Relaxed structures from a DFT study of CHC(C)NH2 adsorbed on Co(0001)

They can include metastable forms and reference structures, such as a clean host or a free molecule. Learned potentials proposed many of the starting structures, and made any amorphous part.

A slab (C3Co64H3N, net moment 102.2 μB), relaxed in rev-vdW-DF2 with the first 32 atoms held:
71
Lattice="9.913 0 0 -4.9565 8.5849 0 0 0 22.5" pbc="T T F"
Co 0 1.431 6
Co 2.478 1.431 6
Co 4.957 1.431 6
Co 7.435 1.431 6
Co -1.239 3.577 6
Co 1.239 3.577 6
Co 3.717 3.577 6
Co 6.196 3.577 6
Co -2.478 5.723 6
Co 0 5.723 6
Co 2.478 5.723 6
Co 4.957 5.723 6
Co -3.717 7.87 6
Co -1.239 7.87 6
Co 1.239 7.87 6
Co 3.717 7.87 6
Co 1.239 0.715 8.001
Co 3.717 0.715 8.001
Co 6.196 0.715 8.001
Co 8.674 0.715 8.001
Co 0 2.862 8.001
Co 2.478 2.862 8.001
Co 4.957 2.862 8.001
Co 7.435 2.862 8.001
Co -1.239 5.008 8.001
Co 1.239 5.008 8.001
Co 3.717 5.008 8.001
Co 6.196 5.008 8.001
Co -2.478 7.154 8.001
Co 0 7.154 8.001
Co 2.478 7.154 8.001
Co 4.957 7.154 8.001
Co 0.004 1.428 10.033
Co 2.486 1.43 10.038
Co 4.965 1.434 10.042
Co 7.43 1.418 10.025
Co -1.235 3.585 10.041
Co 1.248 3.575 10.035
Co 3.731 3.572 10.043
Co 6.198 3.576 10.034
Co -0.001 5.72 10.041
Co 2.475 5.72 10.038
Co 4.948 5.722 10.019
Co -3.705 7.864 10.045
Co -1.238 7.867 10.046
Co 1.242 7.866 10.041
Co 3.72 7.87 10.034
Co -2.463 5.714 10.053
Co 1.248 0.717 11.974
Co 3.726 0.723 11.974
Co 6.2 0.694 11.983
Co 8.681 0.72 11.974
Co 7.495 2.818 11.993
Co 0.012 2.861 11.968
Co 2.497 2.862 11.98
Co 1.231 5 11.982
Co 3.691 5.017 11.965
Co 6.158 5.095 11.999
Co -2.475 7.161 12.023
Co 0.02 7.159 11.971
Co 2.484 7.152 11.979
Co 4.933 7.181 11.965
Co 4.937 2.84 12.069
Co -1.204 4.998 12.073
C 6.253 3.555 13.153
C -2.413 5.566 13.494
C 6.611 4.594 14.079
H -2.234 6.459 14.134
N 6.051 4.707 15.315
H 5.246 4.121 15.522
H 6.092 5.603 15.793

A slab (C3Co64H3N, net moment 101.8 μB), relaxed in rev-vdW-DF2 with the first 32 atoms held:
71
Lattice="9.913 0 0 -4.9565 8.5849 0 0 0 22.5" pbc="T T F"
Co 0 1.431 6
Co 2.478 1.431 6
Co 4.957 1.431 6
Co 7.435 1.431 6
Co -1.239 3.577 6
Co 1.239 3.577 6
Co 3.717 3.577 6
Co 6.196 3.577 6
Co -2.478 5.723 6
Co 0 5.723 6
Co 2.478 5.723 6
Co 4.957 5.723 6
Co -3.717 7.87 6
Co -1.239 7.87 6
Co 1.239 7.87 6
Co 3.717 7.87 6
Co 1.239 0.715 8.001
Co 3.717 0.715 8.001
Co 6.196 0.715 8.001
Co 8.674 0.715 8.001
Co 0 2.862 8.001
Co 2.478 2.862 8.001
Co 4.957 2.862 8.001
Co 7.435 2.862 8.001
Co -1.239 5.008 8.001
Co 1.239 5.008 8.001
Co 3.717 5.008 8.001
Co 6.196 5.008 8.001
Co -2.478 7.154 8.001
Co 0 7.154 8.001
Co 2.478 7.154 8.001
Co 4.957 7.154 8.001
Co 2.472 1.431 10.024
Co 4.969 1.426 10.044
Co 7.439 1.43 10.029
Co -1.238 3.57 10.042
Co 1.239 3.579 10.036
Co 3.722 3.574 10.023
Co 6.204 3.579 10.035
Co -2.467 5.724 10.019
Co -0.004 5.708 10
Co 2.482 5.723 10.03
Co 4.966 5.721 10.032
Co 1.248 7.876 10.041
Co 3.726 7.872 10.03
Co 0.006 1.426 10.052
Co -3.703 7.866 10.055
Co -1.242 7.861 10.058
Co 1.237 0.718 12.016
Co 8.664 0.712 11.977
Co 3.684 0.801 12.02
Co -0.005 2.868 11.979
Co 2.471 2.899 11.96
Co 4.969 2.893 11.968
Co 7.426 2.855 11.978
Co -1.236 5.026 11.961
Co 1.239 5.017 11.969
Co 3.723 5.005 11.966
Co 6.213 5.027 11.972
Co 0.049 7.122 12.002
Co 2.502 7.146 11.976
Co 4.943 7.14 11.964
Co 6.21 0.709 12.087
Co -2.499 7.157 12.072
C -0.005 8.515 13.212
C -2.377 8.455 13.508
H 1.707 0.167 14.134
C 3.856 0.179 14.102
N 4.013 0.774 15.32
H 4.915 1.201 15.516
H 3.207 1.22 15.749

A slab (C3Co64H3N, net moment 101.8 μB), relaxed in rev-vdW-DF2 with the first 32 atoms held:
71
Lattice="9.913 0 0 -4.9565 8.5849 0 0 0 22.5" pbc="T T F"
Co 0 1.431 6
Co 2.478 1.431 6
Co 4.957 1.431 6
Co 7.435 1.431 6
Co -1.239 3.577 6
Co 1.239 3.577 6
Co 3.717 3.577 6
Co 6.196 3.577 6
Co -2.478 5.723 6
Co 0 5.723 6
Co 2.478 5.723 6
Co 4.957 5.723 6
Co -3.717 7.87 6
Co -1.239 7.87 6
Co 1.239 7.87 6
Co 3.717 7.87 6
Co 1.239 0.715 8.001
Co 3.717 0.715 8.001
Co 6.196 0.715 8.001
Co 8.674 0.715 8.001
Co 0 2.862 8.001
Co 2.478 2.862 8.001
Co 4.957 2.862 8.001
Co 7.435 2.862 8.001
Co -1.239 5.008 8.001
Co 1.239 5.008 8.001
Co 3.717 5.008 8.001
Co 6.196 5.008 8.001
Co -2.478 7.154 8.001
Co 0 7.154 8.001
Co 2.478 7.154 8.001
Co 4.957 7.154 8.001
Co 2.485 1.421 10.018
Co 4.964 1.434 10.042
Co -1.236 3.569 10.03
Co 1.247 3.57 10.031
Co 3.721 3.569 10.035
Co 6.2 3.575 10.029
Co -2.478 5.712 10.041
Co 0.003 5.721 10.03
Co 2.484 5.721 10.023
Co 4.968 5.715 10.045
Co -1.227 7.881 9.999
Co 1.239 7.869 10.036
Co 3.715 7.875 10.025
Co 0.011 1.421 10.054
Co 7.443 1.429 10.052
Co -3.711 7.876 10.058
Co 3.705 0.705 11.961
Co 6.189 0.717 11.979
Co 8.672 0.717 12.016
Co 2.471 2.838 11.971
Co 0.006 2.881 11.964
Co 4.959 2.874 11.978
Co 7.434 2.873 11.977
Co -1.219 4.993 11.976
Co 1.245 5.005 11.966
Co 3.697 4.982 11.968
Co -2.423 7.13 11.999
Co 2.443 7.142 11.961
Co 4.866 7.141 12.024
Co -0.006 7.151 11.969
Co 1.228 0.734 12.069
Co 6.209 5 12.088
C -3.655 6.481 13.211
C -4.788 8.564 13.508
H 9.39 0.587 14.135
C 5.509 7.312 14.107
N 5.097 6.888 15.337
H 5.189 5.897 15.543
H 4.32 7.368 15.782

A slab (C3Co64H3N, net moment 102.3 μB), relaxed in rev-vdW-DF2 with the first 32 atoms held:
71
Lattice="9.913 0 0 -4.9565 8.5849 0 0 0 22.5" pbc="T T F"
Co 0 1.431 6
Co 2.478 1.431 6
Co 4.957 1.431 6
Co 7.435 1.431 6
Co -1.239 3.577 6
Co 1.239 3.577 6
Co 3.717 3.577 6
Co 6.196 3.577 6
Co -2.478 5.723 6
Co 0 5.723 6
Co 2.478 5.723 6
Co 4.957 5.723 6
Co -3.717 7.87 6
Co -1.239 7.87 6
Co 1.239 7.87 6
Co 3.717 7.87 6
Co 1.239 0.715 8.001
Co 3.717 0.715 8.001
Co 6.196 0.715 8.001
Co 8.674 0.715 8.001
Co 0 2.862 8.001
Co 2.478 2.862 8.001
Co 4.957 2.862 8.001
Co 7.435 2.862 8.001
Co -1.239 5.008 8.001
Co 1.239 5.008 8.001
Co 3.717 5.008 8.001
Co 6.196 5.008 8.001
Co -2.478 7.154 8.001
Co 0 7.154 8.001
Co 2.478 7.154 8.001
Co 4.957 7.154 8.001
Co 2.483 1.403 10.002
Co 7.439 1.43 10.038
Co -1.238 3.57 10.042
Co 1.202 3.604 10.027
Co 3.744 3.579 9.994
Co -2.472 5.72 10.037
Co 0.007 5.721 10.039
Co 4.972 5.718 10.024
Co -3.713 7.869 10.046
Co -1.231 7.862 10.034
Co 1.245 7.869 10.034
Co 3.726 7.862 10.028
Co 0.01 1.436 10.057
Co 4.961 1.444 10.057
Co 6.192 3.57 10.058
Co 2.48 5.704 10.059
Co 2.442 2.838 11.86
Co 1.253 0.7 12.019
Co 3.738 0.682 11.965
Co 6.196 0.723 11.982
Co 8.656 0.703 11.973
Co 7.432 2.854 11.987
Co -1.241 4.985 11.966
Co 3.767 5.032 12.02
Co 6.222 5.011 11.983
Co -2.471 7.139 11.977
Co 4.955 7.145 11.968
Co 0.006 7.165 11.969
Co 2.493 7.168 11.961
Co -0.027 2.802 12.107
Co 4.953 2.839 12.132
Co 1.213 5.069 12.067
C 3.574 3.528 13.224
C 1.373 2.291 13.422
C 2.239 3.438 13.75
H 1.501 1.36 14.029
N 1.555 4.669 14.083
H 2.174 5.36 14.517
H 0.709 4.509 14.638

A slab (C3Co64H3N, net moment 101.9 μB), relaxed in rev-vdW-DF2 with the first 32 atoms held:
71
Lattice="9.913 0 0 -4.9565 8.5849 0 0 0 22.5" pbc="T T F"
Co 0 1.431 6
Co 2.478 1.431 6
Co 4.957 1.431 6
Co 7.435 1.431 6
Co -1.239 3.577 6
Co 1.239 3.577 6
Co 3.717 3.577 6
Co 6.196 3.577 6
Co -2.478 5.723 6
Co 0 5.723 6
Co 2.478 5.723 6
Co 4.957 5.723 6
Co -3.717 7.87 6
Co -1.239 7.87 6
Co 1.239 7.87 6
Co 3.717 7.87 6
Co 1.239 0.715 8.001
Co 3.717 0.715 8.001
Co 6.196 0.715 8.001
Co 8.674 0.715 8.001
Co 0 2.862 8.001
Co 2.478 2.862 8.001
Co 4.957 2.862 8.001
Co 7.435 2.862 8.001
Co -1.239 5.008 8.001
Co 1.239 5.008 8.001
Co 3.717 5.008 8.001
Co 6.196 5.008 8.001
Co -2.478 7.154 8.001
Co 0 7.154 8.001
Co 2.478 7.154 8.001
Co 4.957 7.154 8.001
Co 0.008 1.423 10.043
Co 2.477 1.42 10.04
Co 4.965 1.435 10.036
Co 7.44 1.43 10.042
Co -1.232 3.574 10.045
Co 1.246 3.57 10.036
Co 3.721 3.572 10.035
Co 6.203 3.58 10.038
Co 0.001 5.715 10.043
Co 2.486 5.721 10.033
Co 4.973 5.716 10.041
Co -3.711 7.868 10.034
Co -1.226 7.876 10.018
Co 1.247 7.867 10.032
Co 3.72 7.879 10.026
Co -2.483 5.714 10.052
Co 3.746 0.732 11.962
Co 6.197 0.712 11.978
Co 8.66 0.722 11.984
Co 2.478 2.843 11.977
Co 7.436 2.84 11.971
Co 0.009 2.852 11.975
Co 4.962 2.873 11.979
Co -1.227 5.002 12.02
Co 1.244 4.997 11.972
Co 3.719 4.997 11.968
Co -2.378 7.147 12
Co 2.486 7.146 11.974
Co 4.894 7.12 11.993
Co 0.043 7.159 11.962
Co 1.24 0.745 12.067
Co 6.179 4.98 12.071
C -3.765 7.834 13.15
C -2.646 5.748 13.49
H -1.955 5.149 14.126
C -3.038 7.006 14.073
N -2.647 7.44 15.304
H -2.747 8.432 15.504
H -1.874 6.966 15.764
